Relaxed structures from a DFT study of B substituting for Si at the Σ5 (210)[001] symmetric tilt grain boundary in fluorite NiSi2

They can include metastable forms and reference structures, such as a clean host or a free molecule. Learned potentials proposed many of the starting structures, and made any amorphous part.

A periodic cell (BNi84Si167), relaxed in r2SCAN with the first 42 atoms held:
252
Lattice="10.7722 0 0 5.3861 12.0437 0 0 0 25.7388" pbc="T T T"
Si 12.147 4.046 0.102
Si 4.014 4.057 0.12
Ni 2.696 5.966 0.09
Si 9.455 10.068 0.102
Si 12.093 10.079 0.12
Ni 10.775 11.988 0.09
Si 9.263 4.115 0.163
Si 6.57 10.136 0.163
Si 6.797 3.93 0.279
Si 14.876 9.952 0.279
Ni 10.621 0.058 0.409
Ni 7.928 6.08 0.409
Si 1.195 1.73 1.262
Si 4.316 1.717 1.298
Si 9.155 1.817 1.287
Si 12.395 7.739 1.298
Si 6.462 7.84 1.287
Si 9.274 7.751 1.262
Ni 6.696 1.787 1.36
Ni 4.003 7.809 1.36
Ni 10.716 3.628 1.915
Ni 8.023 9.65 1.915
Ni 5.268 3.761 1.99
Ni 13.347 9.783 1.99
Si 3.988 5.501 23.761
Si 6.817 5.533 23.784
Si 9.336 5.643 23.813
Si 12.13 5.596 23.805
Si 12.068 11.523 23.761
Si 9.437 11.618 23.805
Si 14.896 11.555 23.784
Si 6.643 11.665 23.813
Ni 5.478 3.757 24.126
Ni 10.667 3.772 24.136
Ni 7.974 9.794 24.136
Ni 13.557 9.779 24.126
Si 9.615 1.795 24.716
Si 6.922 7.817 24.716
Si 6.573 1.77 24.83
Si 3.88 7.792 24.83
Si 2.765 2.062 25.245
Si 10.844 8.084 25.245
Si 12.137 5.447 2.307
Si 3.983 5.642 2.292
Si 9.445 11.468 2.311
Si 12.064 11.665 2.296
Si 6.72 5.474 2.427
Si 9.371 5.474 2.36
Si 6.678 11.496 2.365
Si 14.799 11.497 2.427
Ni 2.698 1.211 3.017
Ni 10.778 7.234 3.018
Ni 8.154 1.222 3.226
Ni 5.457 7.242 3.223
Si 6.715 2.997 3.599
Si 14.792 9.018 3.602
Si 4.007 3.032 3.693
Si 9.456 3.019 3.745
Si 12.11 3.009 3.655
Si 6.757 9.043 3.74
Si 9.42 9.036 3.651
Si 12.086 9.056 3.696
Ni 2.654 4.87 4.143
Ni 8.103 4.844 4.201
Ni 5.406 10.866 4.204
Ni 10.735 10.897 4.154
Si 4.018 0.616 4.84
Si 9.462 6.613 4.842
Si 12.101 6.631 4.837
Si 1.381 0.596 4.851
Si 6.731 0.587 4.885
Si 9.465 0.586 4.914
Si 4.032 6.605 4.877
Si 6.77 6.606 4.905
Ni 5.376 2.39 5.484
Ni 10.84 2.383 5.521
Ni 8.14 8.411 5.507
Ni 13.452 8.408 5.489
Si 4.021 4.221 5.991
Si 6.744 4.188 6
Si 9.451 4.202 6.013
Si 12.148 4.227 6.003
Si 6.758 10.236 6.017
Si 12.107 10.244 5.997
Si 14.817 10.212 6.003
Si 9.448 10.258 6.008
Ni 10.794 5.99 6.647
Ni 5.387 5.969 6.669
Ni 8.09 12.035 6.652
Ni 13.471 11.996 6.687
Si 9.461 1.738 7.272
Si 1.378 1.811 7.349
Si 4.053 1.784 7.288
Si 6.729 1.759 7.283
Si 4.041 7.778 7.279
Si 6.749 7.758 7.253
Si 9.456 7.775 7.273
Si 12.134 7.783 7.298
Ni 2.701 3.612 7.774
Ni 8.11 3.566 7.762
Ni 5.412 9.599 7.764
Ni 10.782 9.625 7.776
Si 9.46 5.348 8.433
Si 6.756 11.398 8.437
Si 9.427 11.403 8.442
Si 4.07 5.349 8.491
Si 6.73 5.315 8.464
Si 12.13 5.322 8.457
Si 12.143 11.376 8.502
Si 14.834 11.372 8.478
Ni 8.088 7.107 9.037
Ni 5.384 1.133 9.08
Ni 10.829 1.143 9.068
Ni 13.479 7.134 9.077
B 1.387 2.984 9.411
Si 9.511 2.928 9.54
Si 6.762 8.939 9.545
Si 6.775 2.935 9.639
Si 3.965 2.988 9.618
Si 4.076 8.955 9.639
Si 9.412 8.983 9.559
Si 12.122 8.991 9.637
Ni 10.818 4.706 10.205
Ni 8.081 10.768 10.243
Ni 5.411 4.704 10.252
Ni 13.506 10.741 10.257
Si 6.705 0.431 10.923
Si 9.511 0.392 10.92
Si 1.239 0.467 10.938
Si 4.029 0.554 10.858
Si 4.028 6.443 10.93
Si 6.817 6.39 10.943
Si 9.362 6.485 10.897
Si 12.164 6.522 10.877
Ni 2.465 2.319 11.129
Ni 10.685 8.274 11.249
Ni 8.19 2.244 11.254
Ni 5.487 8.264 11.269
Si 9.286 4.197 11.822
Si 6.533 10.24 11.85
Si 12.243 4.242 11.934
Si 9.589 10.274 11.945
Si 5.296 3.939 12.349
Si 13.385 9.984 12.367
Ni 5.347 0.075 12.936
Si 3.992 1.977 12.903
Ni 13.453 6.066 12.945
Si 9.573 1.893 13.031
Si 6.7 1.969 12.953
Si 6.905 7.912 13.024
Si 3.997 7.992 12.964
Si 12.145 7.979 12.981
Si 1.271 2.086 13.104
Si 9.353 8.108 13.131
Ni 8.237 5.928 13.211
Ni 5.534 11.987 13.285
Si 9.701 4.189 14.139
Si 3.755 4.301 14.149
Si 6.871 4.281 14.105
Si 11.823 10.332 14.147
Si 14.96 10.308 14.122
Ni 12.149 4.229 14.215
Si 6.998 10.218 14.151
Ni 9.459 10.255 14.214
Ni 2.799 2.251 14.817
Ni 8.129 2.39 14.776
Ni 10.88 8.276 14.845
Ni 5.442 8.406 14.772
Si 4.089 0.383 15.135
Si 12.17 6.397 15.146
Si 9.474 0.544 15.224
Si 6.701 0.576 15.159
Si 4.014 6.592 15.166
Si 6.787 6.558 15.207
Si 1.357 0.542 15.284
Si 9.429 6.558 15.265
Ni 5.375 4.805 15.866
Ni 13.45 10.829 15.87
Ni 10.695 4.799 16.077
Ni 8.008 10.819 16.081
Si 1.362 3.021 16.442
Si 4.063 2.98 16.53
Si 6.735 3.009 16.506
Si 4.043 9.03 16.504
Si 9.442 9.043 16.458
Si 12.142 9.009 16.549
Si 9.396 2.999 16.596
Si 6.704 9.02 16.595
Ni 5.418 1.151 17.001
Ni 13.499 7.172 17.002
Ni 10.749 1.176 17.059
Ni 8.054 7.192 17.05
Si 4.055 5.409 17.687
Si 6.691 5.427 17.693
Si 12.12 5.436 17.732
Si 12.131 11.432 17.691
Si 9.43 11.459 17.734
Si 14.77 11.452 17.694
Si 9.389 5.438 17.763
Si 6.697 11.461 17.763
Ni 2.703 3.631 18.333
Ni 10.781 9.655 18.349
Ni 8.015 3.636 18.364
Ni 5.322 9.659 18.361
Si 4.053 1.8 18.843
Si 12.133 7.822 18.846
Si 1.336 1.832 18.855
Si 6.699 1.794 18.859
Si 9.4 1.816 18.87
Si 4.007 7.816 18.86
Si 6.707 7.837 18.866
Si 9.413 7.852 18.853
Ni 8.057 0.026 19.502
Ni 2.694 0.054 19.534
Ni 5.364 6.047 19.5
Ni 10.773 6.075 19.532
Si 4.016 4.248 20.148
Si 6.702 4.263 20.132
Si 9.408 4.286 20.111
Si 12.12 4.266 20.134
Si 6.714 10.308 20.11
Si 9.425 10.289 20.14
Si 14.781 10.285 20.132
Si 12.096 10.272 20.155
Ni 5.368 2.418 20.635
Ni 10.746 2.451 20.62
Ni 13.449 8.44 20.636
Ni 8.051 8.47 20.617
Si 6.725 0.642 21.303
Si 1.349 0.699 21.329
Si 9.399 0.66 21.292
Si 4.033 6.663 21.303
Si 6.705 6.68 21.292
Si 9.428 6.72 21.329
Si 4.003 0.673 21.363
Si 12.082 6.695 21.363
Ni 2.677 4.901 21.943
Ni 8.071 4.925 21.897
Ni 5.378 10.947 21.897
Ni 10.755 10.924 21.947
Si 6.74 3.056 22.421
Si 9.397 3.098 22.407
Si 6.704 9.119 22.406
Si 14.82 9.078 22.422
Si 4.041 3.05 22.505
Si 12.077 3.086 22.503
Si 9.383 9.107 22.503
Si 12.12 9.071 22.506
Ni 2.653 1.309 23.134
Ni 8.069 1.269 23.108
Ni 5.377 7.29 23.108
Ni 10.732 7.331 23.133

A slab (BNi84Si167), relaxed in r2SCAN with the first 42 atoms held:
252
Lattice="10.7722 0 0 5.3861 12.0437 0 0 0 38.74" pbc="T T F"
Si 4.012 5.509 17.195
Si 6.872 5.541 17.186
Si 9.374 5.605 17.165
Si 12.158 5.59 17.237
Si 12.091 11.531 17.195
Si 6.681 11.626 17.165
Si 9.465 11.612 17.237
Si 14.951 11.562 17.186
Ni 5.518 3.776 17.561
Ni 10.69 3.77 17.592
Ni 7.997 9.792 17.592
Ni 13.597 9.798 17.561
Si 9.658 1.778 18.172
Si 6.965 7.8 18.172
Si 6.601 1.78 18.279
Si 3.908 7.803 18.279
Si 2.777 2.06 18.673
Si 10.856 8.082 18.673
Si 12.164 4.05 19.293
Si 4.039 4.059 19.288
Ni 2.717 5.968 19.281
Si 9.471 10.072 19.293
Si 12.118 10.081 19.288
Ni 10.796 11.989 19.281
Si 9.286 4.133 19.361
Si 6.593 10.155 19.361
Si 6.804 3.947 19.474
Si 14.883 9.969 19.474
Ni 10.624 0.05 19.753
Ni 7.931 6.073 19.753
Si 1.223 1.742 20.458
Si 4.324 1.721 20.476
Ni 6.716 1.801 20.549
Si 9.167 1.834 20.487
Si 12.403 7.743 20.476
Ni 4.023 7.823 20.549
Si 9.302 7.764 20.458
Si 6.474 7.856 20.487
Ni 10.736 3.636 21.116
Ni 8.043 9.658 21.116
Ni 5.267 3.76 21.173
Ni 13.346 9.782 21.173
Si 1.457 1.551 6.479
Si 9.91 1.962 6.742
Si 8.98 8.223 6.722
B 7.014 7.882 7.135
Ni 5.505 11.823 7.14
Ni 8.05 6.136 7.165
Si 7.132 9.974 7.436
Ni 11.548 3.51 7.478
Si 9.421 4.295 7.51
Si 4.221 4.134 7.566
Si 6.716 4.239 7.563
Si 14.648 10.194 7.567
Si 12.138 10.232 7.651
Ni 9.56 10.251 7.695
Ni 2.883 2.3 8.128
Ni 5.346 8.391 8.15
Ni 8.106 2.38 8.161
Ni 10.903 8.34 8.199
Si 3.961 6.493 8.512
Si 4.137 0.414 8.565
Si 6.72 0.543 8.625
Si 12.199 6.527 8.632
Si 9.445 0.499 8.752
Si 1.428 0.569 8.801
Si 6.641 6.59 8.803
Si 9.514 6.638 8.784
Ni 10.788 4.824 9.423
Ni 5.406 4.813 9.511
Ni 8.062 10.812 9.498
Ni 13.448 10.857 9.528
Si 1.374 2.996 9.744
Si 4.072 2.989 9.913
Si 6.754 2.987 9.908
Si 9.455 3.013 9.919
Si 4.043 9.037 9.903
Si 6.719 9.016 9.928
Si 9.472 9.043 9.862
Si 12.161 8.989 9.947
Ni 5.403 1.176 10.507
Ni 13.52 7.204 10.532
Ni 10.787 1.207 10.57
Ni 8.086 7.225 10.578
Si 9.442 5.421 11.137
Si 12.157 5.434 11.116
Si 4.041 5.425 11.172
Si 6.759 5.43 11.193
Si 6.738 11.451 11.172
Si 9.46 11.451 11.154
Si 12.11 11.465 11.194
Si 14.83 11.463 11.188
Ni 2.695 3.616 11.747
Ni 8.095 3.612 11.754
Ni 5.395 9.645 11.764
Ni 10.798 9.636 11.784
Si 1.359 1.838 12.323
Si 4.057 1.811 12.281
Si 6.742 1.805 12.291
Si 9.445 1.823 12.329
Si 4.062 7.827 12.307
Si 6.742 7.847 12.334
Si 12.154 7.826 12.307
Si 9.436 7.859 12.332
Ni 10.801 6.056 12.935
Ni 2.724 0.04 12.96
Ni 8.085 0.039 12.981
Ni 5.391 6.049 12.978
Si 6.741 4.249 13.524
Si 9.457 4.261 13.514
Si 6.763 10.287 13.525
Si 14.814 10.275 13.529
Si 4.043 4.242 13.561
Si 12.132 4.249 13.552
Si 9.442 10.273 13.57
Si 12.133 10.267 13.581
Ni 5.402 2.424 14.067
Ni 10.777 2.448 14.109
Ni 13.491 8.445 14.087
Ni 8.078 8.471 14.111
Si 1.381 0.69 14.746
Si 9.425 0.667 14.746
Si 6.732 6.681 14.745
Si 9.459 6.708 14.737
Si 4.041 0.674 14.777
Si 6.752 0.651 14.756
Si 4.061 6.667 14.758
Si 12.119 6.691 14.767
Ni 8.101 4.904 15.273
Ni 5.404 10.929 15.277
Ni 2.701 4.894 15.362
Ni 10.781 10.919 15.371
Si 4.078 3.055 15.937
Si 6.77 3.057 15.852
Si 9.422 3.097 15.86
Si 4.08 9.078 15.859
Si 6.726 9.12 15.863
Si 12.16 9.077 15.944
Si 12.106 3.088 15.956
Si 9.411 9.11 15.958
Ni 10.768 7.326 16.548
Ni 2.689 1.305 16.555
Ni 8.093 1.275 16.567
Ni 5.403 7.294 16.566
Si 12.157 5.449 21.507
Si 4.002 5.647 21.488
Si 9.464 11.471 21.507
Si 12.081 11.669 21.487
Si 9.384 5.471 21.585
Si 6.691 11.493 21.585
Si 6.712 5.463 21.666
Si 14.791 11.485 21.666
Ni 2.716 1.215 22.197
Ni 10.795 7.237 22.195
Ni 8.157 1.228 22.425
Ni 5.464 7.25 22.425
Si 1.355 3.011 22.842
Si 6.722 3.005 22.782
Si 9.435 9.033 22.843
Si 14.801 9.027 22.782
Si 4.016 3.033 22.876
Si 9.463 3.026 22.934
Si 6.77 9.048 22.934
Si 12.095 9.054 22.876
Ni 8.105 4.832 23.442
Ni 2.672 4.867 23.364
Ni 5.411 10.853 23.442
Ni 10.751 10.889 23.364
Si 1.389 0.596 24.016
Si 4.038 0.62 24.006
Si 9.468 6.618 24.016
Si 12.117 6.641 24.006
Si 6.736 0.591 24.079
Si 9.473 0.591 24.11
Si 4.043 6.613 24.078
Si 6.78 6.613 24.11
Ni 5.387 2.394 24.643
Ni 13.466 8.416 24.643
Ni 10.85 2.388 24.691
Ni 8.157 8.41 24.691
Si 4.048 4.213 25.195
Si 6.739 4.181 25.232
Si 9.46 4.191 25.241
Si 12.16 4.219 25.221
Si 6.767 10.213 25.241
Si 9.467 10.241 25.221
Si 12.127 10.235 25.195
Si 14.818 10.203 25.232
Ni 10.803 6.004 25.789
Ni 8.11 12.026 25.79
Ni 5.393 5.978 25.869
Ni 13.472 12 25.869
Si 4.072 1.769 26.445
Si 12.151 7.791 26.445
Si 1.395 1.757 26.468
Si 6.737 1.776 26.458
Si 9.444 1.756 26.452
Si 4.043 7.798 26.458
Si 6.75 7.778 26.452
Si 9.474 7.779 26.468
Ni 2.746 3.576 27.003
Ni 8.096 3.55 27.009
Ni 5.403 9.572 27.009
Ni 10.825 9.598 27.004
Si 9.424 5.381 27.587
Si 12.162 5.386 27.581
Si 6.731 11.402 27.587
Si 9.469 11.408 27.581
Si 6.748 5.339 27.678
Si 4.069 5.362 27.678
Si 12.148 11.384 27.678
Si 14.827 11.361 27.678
Ni 10.785 1.12 28.191
Ni 5.409 1.158 28.22
Ni 8.091 7.141 28.191
Ni 13.488 7.18 28.22
Si 1.337 2.936 28.802
Si 9.416 8.957 28.802
Si 4.051 2.943 28.889
Si 9.451 2.912 28.853
Si 6.758 8.934 28.853
Si 12.13 8.965 28.889
Si 6.77 2.966 28.96
Si 4.077 8.988 28.96
Ni 10.788 4.751 29.22
Ni 8.094 10.773 29.221
Ni 5.402 4.742 29.411
Ni 13.481 10.764 29.411
Si 3.985 0.489 29.996
Si 6.825 0.529 30.021
Si 12.064 6.511 29.995
Si 4.132 6.551 30.021
Si 9.498 0.49 30.105
Si 6.805 6.512 30.105
Si 1.238 0.381 30.211
Si 9.317 6.403 30.211
Ni 2.581 2.252 30.549
Ni 10.66 8.274 30.549
Ni 8.193 2.323 30.626
Ni 5.5 8.344 30.626
Si 9.596 4.099 31.179
Si 12.043 4.113 31.161
Si 6.904 10.12 31.179
Si 9.35 10.135 31.161
Si 4.047 4.039 31.254
Si 12.126 10.06 31.254
Ni 2.7 5.902 31.625
Ni 10.779 11.924 31.626
Si 6.528 1.871 32.074
Si 3.835 7.892 32.075
Si 4.155 1.773 32.237
Si 12.235 7.795 32.237

A slab (BNi84Si167), relaxed in r2SCAN with the first 42 atoms held:
252
Lattice="10.7722 0 0 5.3861 12.0437 0 0 0 38.74" pbc="T T F"
Si 4.012 5.509 17.195
Si 6.872 5.541 17.186
Si 9.374 5.605 17.165
Si 12.158 5.59 17.237
Si 12.091 11.531 17.195
Si 6.681 11.626 17.165
Si 9.465 11.612 17.237
Si 14.951 11.562 17.186
Ni 5.518 3.776 17.561
Ni 10.69 3.77 17.592
Ni 7.997 9.792 17.592
Ni 13.597 9.798 17.561
Si 9.658 1.778 18.172
Si 6.965 7.8 18.172
Si 6.601 1.78 18.279
Si 3.908 7.803 18.279
Si 2.777 2.06 18.673
Si 10.856 8.082 18.673
Si 12.164 4.05 19.293
Si 4.039 4.059 19.288
Ni 2.717 5.968 19.281
Si 9.471 10.072 19.293
Si 12.118 10.081 19.288
Ni 10.796 11.989 19.281
Si 9.286 4.133 19.361
Si 6.593 10.155 19.361
Si 6.804 3.947 19.474
Si 14.883 9.969 19.474
Ni 10.624 0.05 19.753
Ni 7.931 6.073 19.753
Si 1.223 1.742 20.458
Si 4.324 1.721 20.476
Ni 6.716 1.801 20.549
Si 9.167 1.834 20.487
Si 12.403 7.743 20.476
Ni 4.023 7.823 20.549
Si 9.302 7.764 20.458
Si 6.474 7.856 20.487
Ni 10.736 3.636 21.116
Ni 8.043 9.658 21.116
Ni 5.267 3.76 21.173
Ni 13.346 9.782 21.173
Si 6.73 7.791 6.486
Si 9.954 2.004 6.621
Si 9.104 8.148 6.79
B 1.143 1.701 7.117
Ni 8.073 6.056 7.13
Ni 5.505 11.979 7.175
Ni 11.612 3.563 7.52
Si 6.68 4.203 7.542
Si 9.448 4.246 7.523
Si 7.009 10.129 7.477
Si 4.186 4.098 7.575
Si 12.158 10.24 7.646
Si 14.693 10.242 7.563
Ni 9.541 10.205 7.713
Ni 2.818 2.275 8.149
Ni 8.094 2.388 8.155
Ni 10.94 8.316 8.193
Ni 5.274 8.376 8.158
Si 3.947 6.472 8.521
Si 4.128 0.409 8.561
Si 6.718 0.543 8.605
Si 12.205 6.485 8.617
Si 1.474 0.523 8.836
Si 9.411 0.56 8.759
Si 6.662 6.599 8.773
Si 9.509 6.605 8.773
Ni 5.397 4.808 9.496
Ni 10.783 4.829 9.454
Ni 8.07 10.79 9.519
Ni 13.456 10.87 9.528
Si 1.367 3.008 9.802
Si 4.061 2.98 9.921
Si 6.746 2.987 9.896
Si 9.449 2.997 9.916
Si 6.694 8.999 9.886
Si 9.493 9.038 9.859
Si 12.173 8.997 9.948
Si 14.795 9.043 9.912
Ni 5.403 1.173 10.501
Ni 8.092 7.233 10.548
Ni 13.514 7.193 10.532
Ni 10.806 1.201 10.578
Si 9.433 5.424 11.148
Si 12.156 5.431 11.137
Si 4.046 5.42 11.168
Si 6.758 5.434 11.172
Si 6.742 11.438 11.193
Si 9.467 11.444 11.16
Si 12.113 11.467 11.191
Si 14.836 11.468 11.187
Ni 8.089 3.607 11.743
Ni 2.703 3.62 11.765
Ni 5.392 9.636 11.752
Ni 10.81 9.635 11.788
Si 1.367 1.836 12.334
Si 4.061 1.809 12.285
Si 6.739 1.802 12.292
Si 9.444 1.823 12.331
Si 4.062 7.82 12.306
Si 6.747 7.845 12.318
Si 12.155 7.822 12.306
Si 9.434 7.858 12.316
Ni 10.792 6.06 12.944
Ni 2.729 0.037 12.967
Ni 8.086 0.039 12.98
Ni 5.401 6.046 12.969
Si 6.743 4.245 13.52
Si 9.452 4.258 13.515
Si 6.762 10.281 13.522
Si 14.813 10.272 13.524
Si 4.05 4.245 13.568
Si 12.131 4.254 13.559
Si 9.447 10.271 13.569
Si 12.139 10.265 13.585
Ni 5.404 2.421 14.072
Ni 10.777 2.45 14.109
Ni 13.494 8.439 14.086
Ni 8.081 8.469 14.1
Si 1.38 0.69 14.749
Si 9.427 0.666 14.746
Si 6.735 6.681 14.74
Si 9.457 6.709 14.744
Si 6.752 0.648 14.757
Si 4.042 0.672 14.783
Si 4.067 6.663 14.753
Si 12.116 6.692 14.771
Ni 8.098 4.902 15.274
Ni 5.403 10.926 15.272
Ni 2.701 4.897 15.364
Ni 10.782 10.916 15.372
Si 4.079 3.055 15.938
Si 6.77 3.056 15.853
Si 9.422 3.098 15.862
Si 4.082 9.076 15.86
Si 6.728 9.119 15.859
Si 12.16 9.074 15.943
Si 12.106 3.089 15.957
Si 9.41 9.107 15.954
Ni 2.688 1.306 16.556
Ni 8.094 1.274 16.566
Ni 5.405 7.293 16.564
Ni 10.768 7.326 16.552
Si 12.156 5.449 21.507
Si 4.002 5.648 21.488
Si 9.463 11.471 21.507
Si 12.081 11.669 21.487
Si 9.384 5.471 21.585
Si 6.69 11.493 21.585
Si 6.711 5.464 21.666
Si 14.79 11.486 21.666
Ni 2.716 1.216 22.196
Ni 10.794 7.237 22.196
Ni 8.157 1.23 22.425
Ni 5.464 7.251 22.425
Si 1.355 3.012 22.843
Si 6.722 3.006 22.783
Si 9.434 9.034 22.843
Si 14.801 9.027 22.783
Si 4.015 3.034 22.877
Si 9.463 3.028 22.934
Si 6.77 9.05 22.934
Si 12.094 9.055 22.876
Ni 8.104 4.833 23.442
Ni 2.672 4.868 23.364
Ni 5.411 10.855 23.442
Ni 10.751 10.89 23.363
Si 1.388 0.598 24.016
Si 4.037 0.621 24.007
Si 9.467 6.62 24.016
Si 12.116 6.643 24.006
Si 6.735 0.593 24.078
Si 9.473 0.593 24.11
Si 4.043 6.614 24.078
Si 6.78 6.615 24.11
Ni 5.386 2.396 24.643
Ni 13.465 8.418 24.643
Ni 10.85 2.39 24.691
Ni 8.157 8.412 24.691
Si 4.048 4.215 25.195
Si 6.738 4.183 25.232
Si 9.46 4.193 25.241
Si 12.159 4.221 25.221
Si 6.767 10.215 25.241
Si 9.466 10.243 25.221
Si 12.127 10.237 25.195
Si 14.817 10.205 25.232
Ni 10.802 6.007 25.79
Ni 8.109 12.028 25.79
Ni 5.392 5.981 25.869
Ni 13.471 12.003 25.869
Si 4.071 1.772 26.445
Si 12.15 7.793 26.445
Si 1.394 1.759 26.468
Si 6.736 1.779 26.458
Si 9.442 1.759 26.452
Si 4.043 7.801 26.458
Si 6.749 7.78 26.452
Si 9.473 7.781 26.468
Ni 2.745 3.58 27.004
Ni 8.095 3.553 27.009
Ni 5.402 9.575 27.009
Ni 10.824 9.601 27.003
Si 9.422 5.384 27.587
Si 12.161 5.389 27.581
Si 6.729 11.406 27.587
Si 9.468 11.411 27.581
Si 6.747 5.342 27.678
Si 4.067 5.366 27.678
Si 12.146 11.387 27.678
Si 14.826 11.364 27.678
Ni 10.783 1.123 28.191
Ni 5.408 1.162 28.22
Ni 8.09 7.145 28.191
Ni 13.487 7.184 28.22
Si 1.335 2.939 28.802
Si 9.415 8.961 28.802
Si 4.05 2.947 28.889
Si 9.45 2.916 28.853
Si 6.757 8.938 28.853
Si 12.129 8.968 28.889
Si 6.769 2.97 28.96
Si 4.076 8.992 28.96
Ni 10.786 4.755 29.221
Ni 8.093 10.776 29.221
Ni 5.401 4.745 29.411
Ni 13.48 10.767 29.411
Si 3.983 0.493 29.996
Si 6.824 0.532 30.021
Si 12.063 6.515 29.996
Si 4.131 6.554 30.021
Si 9.497 0.494 30.105
Si 6.804 6.516 30.105
Si 1.237 0.386 30.212
Si 9.316 6.407 30.212
Ni 2.58 2.256 30.549
Ni 10.659 8.278 30.549
Ni 8.191 2.326 30.627
Ni 5.498 8.348 30.627
Si 9.595 4.103 31.179
Si 12.041 4.117 31.161
Si 6.902 10.125 31.179
Si 9.348 10.139 31.161
Si 4.046 4.043 31.254
Si 12.125 10.065 31.254
Ni 2.699 5.906 31.626
Ni 10.778 11.928 31.626
Si 6.527 1.874 32.075
Si 3.834 7.896 32.075
Si 4.155 1.778 32.237
Si 12.233 7.8 32.237
